Relaxed structures from a DFT study of the aqueous cleavage of the Si-O bond of SiF3-OB(OH)2 (a cluster model of borosilicate glass) by HF; 3 further explicit waters

They can include metastable forms and fragments. Learned potentials proposed many of the starting structures.

The reactants' complex (1 B, 4 F, 9 H, 6 O and 1 Si atoms, singlet), relaxed in B3LYP-D4 in a continuum of water:
21
pbc="F F F"
O -1.888 -0.505 -1.145
B -1.424 0.477 -0.345
O -1.538 1.805 -0.663
O -0.797 0.182 0.853
Si 0.044 0.197 2.174
F 0.054 -1.219 2.883
F 1.549 0.646 1.972
F -0.571 1.207 3.235
F 1.482 -1.77 0.178
O 1.25 2.457 -0.806
O -0.988 -2.886 -0.312
O 1.754 -0.086 -1.518
H -1.644 -1.418 -0.824
H -1.981 1.964 -1.511
H 0.278 2.462 -0.697
H 1.58 0.85 -1.214
H 1.603 2.702 0.064
H -0.086 -2.588 -0.067
H -1.388 -3.188 0.519
H 1.123 -0.249 -2.238
H 1.588 -1.038 -0.539

The products' complex (1 B, 4 F, 9 H, 6 O and 1 Si atoms, singlet), relaxed in B3LYP-D4 in a continuum of water:
21
pbc="F F F"
O -2.06 0.776 3.234
B -1.331 0.733 2.081
O -1.035 -0.511 1.531
O -0.887 1.857 1.46
Si 0.306 0.241 -2.16
F -1.051 1.075 -2.64
F 1.379 1.137 -3.06
F 0.49 1.234 -0.803
F 0.109 -0.913 -3.345
O 1.762 -0.76 -1.503
O -0.705 -0.893 -1.067
O 1.761 -1.171 1.046
H -2.226 1.675 3.556
H -1.428 -1.26 2.008
H -1.451 -1.367 -1.47
H 1.799 -0.913 -0.491
H 2.629 -0.414 -1.775
H 0.866 -0.922 1.353
H 2.365 -0.573 1.514
H -0.391 1.679 0.635
H -0.901 -0.709 -0.104

An intermediate (1 B, 4 F, 9 H, 6 O and 1 Si atoms, singlet), relaxed in B3LYP-D4 in a continuum of water:
21
pbc="F F F"
O 0.667 -1.443 2.602
B 0.35 -0.361 1.836
O 1.092 0.8 1.95
O -0.667 -0.313 0.923
Si -1.555 -1.363 0.013
F -0.854 -1.9 -1.371
F -3.066 -1.799 0.44
F -0.966 -2.738 0.816
F -2.225 -0.072 -0.87
O 1.693 -0.554 -1.815
O -0.992 2.337 -1.195
O 1.37 1.666 -0.561
H 0.128 -2.216 2.356
H 1.831 0.746 2.576
H -1.51 1.513 -1.06
H 1.945 -0.434 -2.744
H 0.861 -1.062 -1.836
H -1.378 2.99 -0.59
H 0.411 1.988 -0.806
H 1.349 1.428 0.412
H 1.516 0.787 -1.075

An intermediate (1 B, 4 F, 9 H, 6 O and 1 Si atoms, singlet), relaxed in B3LYP-D4 in a continuum of water:
21
pbc="F F F"
O -2.122 -1.671 -1.666
B -1.393 -0.527 -1.682
O -1.657 0.492 -2.545
O -0.323 -0.327 -0.801
Si 0.679 -1.565 0.276
F -0.776 -2.362 0.556
F 0.988 -2.441 -1.101
F 1.962 -0.534 0.066
F 1.523 -2.583 1.28
O 0.608 2.028 -0.801
O 1.156 1.946 1.908
O 0.212 -0.492 1.737
H -1.86 -2.261 -0.935
H -2.43 0.331 -3.108
H 0.066 0.638 -0.833
H 0.824 2.176 0.149
H -0.084 2.672 -1.018
H 2.09 1.991 2.174
H 0.68 2.521 2.53
H -0.725 -0.479 1.994
H 0.582 0.445 1.822

An intermediate (1 B, 4 F, 9 H, 6 O and 1 Si atoms, singlet), relaxed in B3LYP-D4 in a continuum of water:
21
pbc="F F F"
O -1.63 -0.967 -2.3
B -1.137 0.017 -1.481
O -1.383 1.344 -1.834
O -0.43 -0.175 -0.353
Si 0.203 -1.519 0.484
F -1.089 -1.706 1.539
F -0.474 -2.694 -0.542
F 1.643 -1.609 -0.376
F 0.974 -0.51 1.631
O -0.292 3.171 -0.403
O 1.294 2.12 1.186
O 0.973 -3.052 1.502
H -1.388 -1.842 -1.942
H -1.883 1.48 -2.653
H -0.75 2.471 -0.992
H 0.388 2.687 0.277
H -0.983 3.615 0.121
H 1.157 1.151 1.309
H 2.206 2.22 0.869
H 0.658 -3.134 2.418
H 1.945 -3.069 1.539
